Relaxed surfaces of MoPt3Si4 (Pnma)

Miller indices refer to the conventional cell with roughly a = 5.5 Å, b = 3.5 Å, c = 24.3 Å. A slab's termination, or an adsorbate's site, needn't be the most stable one. Unless it was free, the lattice is the bulk crystal's, which may come from another functional.

A (001) slab (8 Mo, 24 Pt and 32 Si atoms), relaxed in PBEsol:
64
Lattice="5.5015 0 0 0 6.9916 0 0 0 37.9136" pbc="T T F"
Si 4.196 6.113 7.322
Si 3.435 2.617 7.547
Pt 5.323 1.123 8.083
Pt 5.326 4.114 8.084
Pt 2.616 0.608 8.478
Pt 2.619 4.625 8.479
Si 0.803 6.113 9.318
Si 1.148 2.616 9.356
Si 4.441 0.854 10.313
Si 4.443 4.38 10.313
Pt 2.747 6.112 10.935
Pt 2.829 2.618 10.967
Mo 0.049 2.617 11.862
Mo 0.005 6.113 11.859
Si 1.804 0.862 12.288
Si 1.803 4.373 12.289
Si 4.583 0.876 13.418
Si 4.582 4.358 13.417
Mo 2.775 2.617 13.84
Mo 2.783 6.113 13.827
Pt 0.026 2.618 14.798
Pt 0.025 6.113 14.789
Si 1.764 0.865 15.382
Si 1.764 4.37 15.382
Si 3.638 2.617 16.268
Si 3.64 6.113 16.269
Pt 0.003 0.865 17.109
Pt 0.001 4.37 17.108
Pt 2.76 0.872 17.765
Pt 2.758 4.363 17.765
Si 0.986 2.618 18.446
Si 0.99 6.113 18.45
Si 4.522 0.869 19.415
Si 4.518 4.366 19.411
Pt 2.748 2.615 20.096
Pt 2.75 6.116 20.097
Pt 0.004 2.622 20.752
Pt 0.006 6.109 20.754
Si 1.871 0.87 21.594
Si 1.868 4.365 21.592
Si 3.744 2.622 22.479
Si 3.744 6.109 22.48
Pt 5.482 0.869 23.063
Pt 5.484 4.366 23.072
Mo 2.733 0.87 24.021
Mo 2.725 4.365 24.034
Si 0.926 2.611 24.443
Si 0.926 6.12 24.444
Si 3.704 2.625 25.574
Si 3.705 6.106 25.572
Mo 5.459 0.87 26
Mo 0.002 4.365 26.003
Pt 2.679 0.869 26.895
Pt 2.762 4.366 26.927
Si 1.067 2.633 27.548
Si 1.065 6.098 27.548
Si 4.36 0.871 28.505
Si 4.705 4.366 28.544
Pt 2.892 2.879 29.383
Pt 2.889 5.854 29.383
Pt 0.185 2.364 29.779
Pt 0.182 6.365 29.778
Si 2.073 0.87 30.314
Si 1.312 4.365 30.539

A (013) slab (16 Mo, 48 Pt and 64 Si atoms), relaxed in PBEsol:
128
Lattice="5.5015 0 0 0 26.4634 0 0 0 26.9523" pbc="T T F"
Si 3.952 8.33 7.096
Si 4.3 21.561 7.096
Si 0.946 4.929 7.638
Si 1.805 18.161 7.638
Si 1.766 1.281 7.789
Si 0.985 14.513 7.789
Pt 2.847 6.288 7.954
Pt 5.405 19.52 7.954
Si 1.795 10.932 8.247
Si 0.956 24.164 8.247
Pt 5.496 2.794 8.443
Mo 0.049 7.076 8.425
Pt 2.756 16.025 8.443
Mo 2.702 20.308 8.425
Pt 2.706 3.417 8.5
Pt 0.045 16.649 8.5
Pt 5.5 12.563 8.808
Pt 2.752 25.795 8.808
Pt 2.723 13.159 8.955
Pt 0.028 26.391 8.955
Mo 2.768 8.843 9.148
Mo 5.484 22.075 9.148
Si 4.469 4.985 9.203
Si 3.783 18.217 9.203
Pt 0.037 9.776 9.369
Pt 2.714 23.007 9.369
Si 3.742 1.466 9.513
Si 4.511 14.697 9.513
Si 3.677 11.136 9.938
Si 4.575 24.368 9.938
Si 1.819 6.781 10.073
Si 0.932 20.012 10.073
Si 0.912 3.488 10.546
Si 4.602 7.891 10.544
Si 1.839 16.72 10.546
Si 3.651 21.123 10.544
Si 1.033 13.13 10.866
Si 1.717 26.362 10.866
Pt 2.787 4.838 11.129
Pt 5.465 18.069 11.129
Si 1.718 9.621 11.27
Si 1.033 22.853 11.27
Mo 0.017 5.72 11.505
Mo 2.734 18.952 11.505
Pt 0.008 1.432 11.562
Pt 2.743 14.664 11.562
Pt 2.768 2.013 11.706
Pt 5.485 15.244 11.706
Pt 0.005 11.236 11.97
Pt 2.746 24.468 11.97
Pt 2.77 11.815 12.192
Pt 5.483 25.047 12.192
Mo 2.782 7.514 12.279
Mo 5.471 20.746 12.279
Si 4.526 3.6 12.451
Si 3.726 16.831 12.451
Pt 0.034 8.414 12.693
Pt 2.717 21.645 12.693
Si 3.737 0.117 12.842
Si 4.515 13.348 12.842
Si 3.633 9.759 13.21
Si 4.619 22.991 13.21
Si 1.803 5.413 13.254
Si 0.947 18.645 13.254
Si 0.882 2.087 13.742
Si 4.554 6.433 13.698
Si 1.869 15.319 13.742
Si 3.698 19.665 13.698
Si 0.987 11.73 14.11
Si 1.764 24.961 14.11
Pt 2.784 3.433 14.259
Pt 5.468 16.664 14.259
Si 1.775 8.247 14.501
Si 0.975 21.478 14.501
Mo 0.031 4.332 14.673
Mo 2.72 17.564 14.673
Pt 0.019 0.031 14.761
Pt 2.732 13.263 14.761
Pt 2.755 0.61 14.982
Pt 5.497 13.842 14.982
Pt 0.017 9.834 15.247
Pt 2.734 23.066 15.247
Mo 2.768 6.126 15.447
Pt 2.759 10.414 15.39
Mo 5.485 19.358 15.447
Pt 5.494 23.646 15.39
Si 4.469 2.225 15.682
Si 3.784 15.457 15.682
Pt 0.036 7.009 15.823
Pt 2.715 20.24 15.823
Si 4.468 11.948 16.087
Si 3.784 25.179 16.087
Si 1.851 3.955 16.408
Si 3.663 8.358 16.407
Si 0.9 17.187 16.408
Si 4.589 21.59 16.407
Si 4.569 5.066 16.879
Si 3.683 18.297 16.879
Si 0.926 0.71 17.014
Si 1.825 13.942 17.014
Si 0.991 10.381 17.44
Si 1.76 23.612 17.44
Pt 2.787 2.071 17.583
Pt 5.465 15.302 17.583
Si 1.718 6.861 17.75
Si 1.032 20.093 17.75
Mo 0.017 3.003 17.805
Mo 2.734 16.235 17.805
Pt 2.779 11.919 17.997
Pt 5.474 25.15 17.997
Pt 0.001 12.515 18.144
Pt 2.75 25.747 18.144
Mo 2.8 4.77 18.527
Pt 5.457 8.429 18.452
Pt 2.745 9.053 18.509
Mo 5.453 18.002 18.527
Pt 2.795 21.661 18.452
Pt 0.006 22.284 18.509
Si 4.545 0.914 18.706
Si 3.707 14.146 18.706
Pt 0.096 5.558 18.998
Pt 2.655 18.79 18.998
Si 4.516 10.565 19.163
Si 3.736 23.797 19.163
Si 3.697 6.917 19.314
Si 4.556 20.149 19.314
Si 1.201 3.517 19.856
Si 1.55 16.748 19.856

A (210) slab (20 Mo, 60 Pt and 80 Si atoms), relaxed in PBEsol:
160
Lattice="8.8965 0 0 0 24.2967 0 0 0 25.0785" pbc="T T F"
Si 8.143 17.837 7.312
Si 3.694 18.608 7.312
Si 3.8 0.658 7.495
Si 8.272 2.352 7.456
Si 3.823 9.796 7.456
Si 8.248 11.49 7.495
Si 3.769 15.92 7.493
Si 8.217 20.525 7.493
Pt 6.103 16.33 7.727
Pt 1.655 20.115 7.727
Pt 1.754 1.874 7.812
Pt 6.202 10.275 7.812
Mo 1.665 17.28 7.794
Mo 6.113 19.165 7.794
Pt 6.129 1.212 7.857
Pt 1.681 10.936 7.857
Pt 0.319 4.102 8.768
Pt 4.767 8.047 8.768
Pt 0.303 13.251 8.822
Pt 4.774 14.07 8.786
Pt 0.325 22.375 8.786
Pt 4.751 23.194 8.822
Mo 4.78 5.178 8.938
Si 7.227 5.488 8.854
Si 2.779 6.661 8.854
Mo 0.332 6.97 8.938
Si 2.813 12.737 8.927
Si 7.261 23.708 8.927
Si 2.77 3.71 9.007
Si 7.218 8.439 9.007
Si 7.32 14.768 9.018
Si 2.872 21.677 9.018
Si 0.938 0.34 9.351
Si 5.243 2.767 9.37
Si 0.794 9.381 9.37
Si 5.386 11.808 9.351
Si 0.882 15.588 9.444
Si 5.331 20.857 9.444
Si 5.331 17.645 9.53
Si 0.882 18.8 9.53
Mo 7.837 17.259 9.818
Mo 3.389 19.186 9.818
Pt 7.941 1.742 9.896
Pt 3.493 10.407 9.896
Pt 3.308 16.297 9.932
Pt 7.756 20.148 9.932
Pt 3.415 1.257 9.984
Pt 7.863 10.891 9.984
Pt 6.553 4.103 10.918
Pt 2.105 8.045 10.918
Pt 6.506 13.316 10.904
Pt 2.054 13.944 10.934
Pt 6.503 22.501 10.934
Pt 2.058 23.13 10.904
Mo 2.047 5.203 10.956
Mo 6.496 6.945 10.956
Si 0.077 3.596 11.153
Si 4.526 8.553 11.153
Si 0.07 12.629 11.214
Si 4.518 23.816 11.214
Si 4.538 5.435 11.307
Si 0.09 6.713 11.307
Si 4.59 14.795 11.288
Si 0.141 21.65 11.288
Si 2.564 2.762 11.609
Si 7.012 9.387 11.609
Si 7.125 0.45 11.701
Si 2.677 11.699 11.701
Si 7.129 15.682 11.669
Si 2.658 17.741 11.707
Si 7.107 18.704 11.707
Si 2.681 20.763 11.669
Pt 0.71 16.285 11.928
Pt 5.158 20.16 11.928
Pt 0.71 1.216 12.015
Pt 5.165 1.81 12.031
Pt 0.717 10.338 12.031
Pt 5.158 10.932 12.015
Mo 5.128 17.244 12.007
Mo 0.68 19.201 12.007
Pt 8.18 13.958 13.048
Pt 3.731 22.487 13.048
Mo 8.217 5.095 13.071
Mo 3.768 7.053 13.071
Pt 3.738 13.365 13.064
Pt 8.187 23.08 13.064
Pt 3.738 4.137 13.151
Pt 8.186 8.012 13.151
Si 6.216 3.533 13.409
Si 1.79 5.592 13.371
Si 6.238 6.556 13.371
Si 1.768 8.615 13.409
Si 6.22 12.598 13.378
Si 1.771 23.847 13.378
Si 1.884 14.91 13.47
Si 6.333 21.535 13.47
Si 8.755 2.646 13.791
Si 4.307 9.502 13.791
Si 8.806 17.583 13.771
Si 4.358 18.862 13.771
Si 4.379 0.48 13.865
Si 8.827 11.668 13.865
Si 4.371 15.744 13.925
Si 8.819 20.701 13.925
Pt 2.394 1.795 14.144
Pt 6.842 10.353 14.144
Mo 2.401 17.351 14.123
Mo 6.849 19.094 14.123
Pt 6.839 1.167 14.174
Pt 2.39 10.981 14.174
Pt 6.792 16.251 14.161
Pt 2.343 20.194 14.161
Pt 1.141 4.148 15.147
Pt 5.589 8 15.147
Pt 1.033 13.406 15.094
Pt 5.481 23.039 15.094
Pt 5.404 13.89 15.183
Pt 0.956 22.555 15.183
Mo 5.508 5.111 15.261
Mo 1.06 7.037 15.261
Si 8.014 5.497 15.548
Si 3.566 6.652 15.548
Si 3.566 3.44 15.634
Si 8.014 8.709 15.634
Si 3.51 12.488 15.728
Si 8.102 14.916 15.708
Si 3.654 21.529 15.708
Si 7.958 23.957 15.728
Si 6.024 2.62 16.061
Si 1.576 9.528 16.061
Si 1.678 15.858 16.072
Mo 8.564 17.326 16.141
Mo 4.116 19.119 16.141
Si 6.126 20.587 16.072
Si 1.635 0.588 16.151
Si 6.083 11.56 16.151
Si 6.117 17.636 16.225
Si 1.669 18.809 16.225
Pt 4.145 1.102 16.257
Pt 8.571 1.921 16.293
Pt 4.123 10.227 16.293
Pt 8.593 11.046 16.257
Pt 4.129 16.25 16.311
Pt 8.578 20.195 16.311
Pt 7.216 13.361 17.221
Pt 2.768 23.084 17.221
Mo 2.783 5.131 17.284
Mo 7.231 7.017 17.284
Pt 2.694 14.022 17.267
Pt 7.143 22.423 17.267
Pt 7.242 4.182 17.352
Pt 2.794 7.967 17.352
Si 0.679 3.772 17.585
Si 5.128 8.377 17.585
Si 0.648 12.807 17.583
Si 5.073 14.5 17.623
Si 0.625 21.945 17.623
Si 5.096 23.638 17.583
Si 5.202 5.688 17.766
Si 0.754 6.46 17.766

A (118) slab (20 Mo, 60 Pt and 80 Si atoms), relaxed in PBEsol:
160
Lattice="6.5182 0 0 1.9622 33.8745 0 0 0 26.0637" pbc="T T F"
Si 0.607 0.657 8.251
Si 5.199 21.297 8.315
Si 5.244 26.341 8.309
Pt 2.303 2.311 8.524
Si 2.937 8.139 8.572
Si 3.939 15.899 8.623
Si 2.751 23.289 8.571
Si 7.3 24.984 8.57
Pt 7.199 27.672 8.604
Si 3.087 28.429 8.611
Si 5.623 29.414 8.598
Si 4.663 3.135 8.73
Si 6.339 16.804 8.733
Pt 6.401 19.203 8.706
Pt 5.537 31.726 8.699
Mo 0.99 6.68 8.801
Pt 1.622 15.232 8.809
Pt 3.252 5.007 8.946
Pt 2.706 10.47 8.872
Mo 5.188 23.731 8.858
Pt 4.745 0.783 9.019
Si 0.932 4.172 8.96
Mo 5.226 9.07 9.045
Si 5.051 6.643 9.064
Pt 7.467 21.891 9.11
Mo 2.964 25.94 9.134
Pt 8.074 30.394 9.094
Si 3.242 32.23 9.055
Pt 2.347 17.801 9.219
Si 6.929 10.93 9.362
Pt 3.776 13.532 9.381
Si 4.057 19.457 9.486
Si 4.524 11.251 10.09
Si 7.211 32.461 10.113
Si 1.556 19.85 10.29
Pt 3.957 29.89 10.514
Mo 5.557 4.617 10.622
Pt 1.074 8.83 10.592
Pt 6.202 12.98 10.635
Pt 0.458 0.184 10.674
Si 2.911 1.177 10.652
Si 1.921 13.898 10.737
Pt 4.723 17.223 10.666
Mo 3.335 21.625 10.747
Si 3.628 24.17 10.688
Si 5.782 22.316 10.795
Pt 5.329 25.846 10.782
Si 7.726 26.572 10.799
Si 5.459 2.112 10.975
Mo 3.319 7.05 10.989
Si 3.678 27.544 11.024
Si 0.844 6.454 11.141
Si 4.692 14.852 11.115
Mo 7.596 24.069 11.099
Pt 1.322 2.941 11.171
Pt 4.733 32.649 11.203
Si 3.124 4.589 11.302
Pt 1.946 11.549 11.316
Pt 5.603 19.939 11.341
Pt 6.229 28.494 11.3
Si 5.173 8.807 11.439
Pt 7.019 15.779 11.365
Si 8.041 30.064 11.414
Si 2.213 17.523 11.593
Si 2.662 9.177 12.31
Si 5.377 30.512 12.396
Si 1.605 22.07 12.51
Pt 7.154 32.145 12.54
Pt 4.317 10.959 12.624
Si 6.213 17.84 12.553
Pt 5.642 6.732 12.734
Pt 2.878 15.181 12.691
Mo 3.708 2.624 12.763
Si 6.653 11.864 12.842
Pt 2.009 27.903 12.786
Mo 1.468 19.618 12.885
Si 3.888 20.356 12.93
Pt 3.388 23.648 12.904
Si 5.832 24.547 12.933
Si 3.094 33.069 12.921
Si 3.63 0.124 13.131
Si 5.573 4.315 13.134
Si 1.811 25.477 13.142
Pt 6.074 1.024 13.159
Mo 1.475 5.053 13.179
Si 2.809 12.808 13.222
Pt 3.819 17.939 13.33
Mo 5.754 22.047 13.301
Pt 2.897 30.643 13.278
Pt 6.583 9.491 13.372
Pt 5.144 13.712 13.44
Si 3.249 6.831 13.51
Pt 4.27 26.4 13.524
Si 1.338 2.601 13.553
Si 6.046 28.034 13.667
Si 6.8 15.495 13.754
Si 0.73 7.148 14.471
Si 4.289 15.865 14.624
Si 3.382 28.481 14.65
Pt 3.858 4.733 14.723
Pt 2.443 8.893 14.698
Pt 0.998 13.122 14.748
Si 6.338 20.083 14.761
Pt 5.195 30.051 14.764
Si 4.769 9.82 14.949
Si 2.1 18.217 14.923
Pt 1.621 21.731 14.893
Pt 6.69 25.896 14.861
Mo 1.865 0.602 14.964
Si 7.746 31.002 15.039
Mo 6.142 17.621 15.075
Si 4.002 22.56 15.088
Si 3.679 2.355 15.268
Mo 6.127 3.047 15.317
Si 1.022 10.773 15.327
Si 3.697 31.973 15.264
Pt 6.095 32.7 15.282
Si 5.833 0.501 15.375
Pt 4.738 7.448 15.398
Pt 3.26 11.691 15.428
Mo 3.905 20.054 15.441
Si 6.551 23.494 15.411
Pt 2.485 24.488 15.39
Pt 1.87 15.841 15.472
Pt 7.467 28.655 15.549
Si 1.388 4.821 15.774
Si 4.938 13.42 15.974
Si 4.212 26.085 15.951
Si 5.405 5.214 16.578
Pt 5.685 11.139 16.683
Si 2.533 13.742 16.701
Pt 0.597 6.871 16.844
Mo 1.941 32.606 16.929
Pt 1.994 2.78 16.954
Mo 4.236 15.602 17.019
Si 4.411 18.028 16.999
Pt 4.717 23.888 17.045
Si 1.664 26.316 17.008
Pt 3.35 28.151 16.97
Pt 6.209 19.664 17.117
Si 2.011 20.5 17.104
Mo 4.273 0.94 17.206
Pt 6.756 14.202 17.192
Si 3.123 7.867 17.331
Pt 1.321 9.439 17.254
Mo 1.953 17.992 17.262
Si 4.798 21.536 17.333
Pt 3.061 5.468 17.358
Si 5.523 8.773 17.44
Pt 5.887 26.82 17.365
Si 0.193 1.382 17.493
Si 6.525 16.532 17.491
Pt 7.158 22.361 17.54
Si 5.801 29.132 17.465
Si 1.819 30.117 17.453
Pt 4.225 30.874 17.46
Si 4.124 33.562 17.494
Si 4.263 3.374 17.748
Si 2.336 24.014 17.813
Si 6.18 32.204 17.755
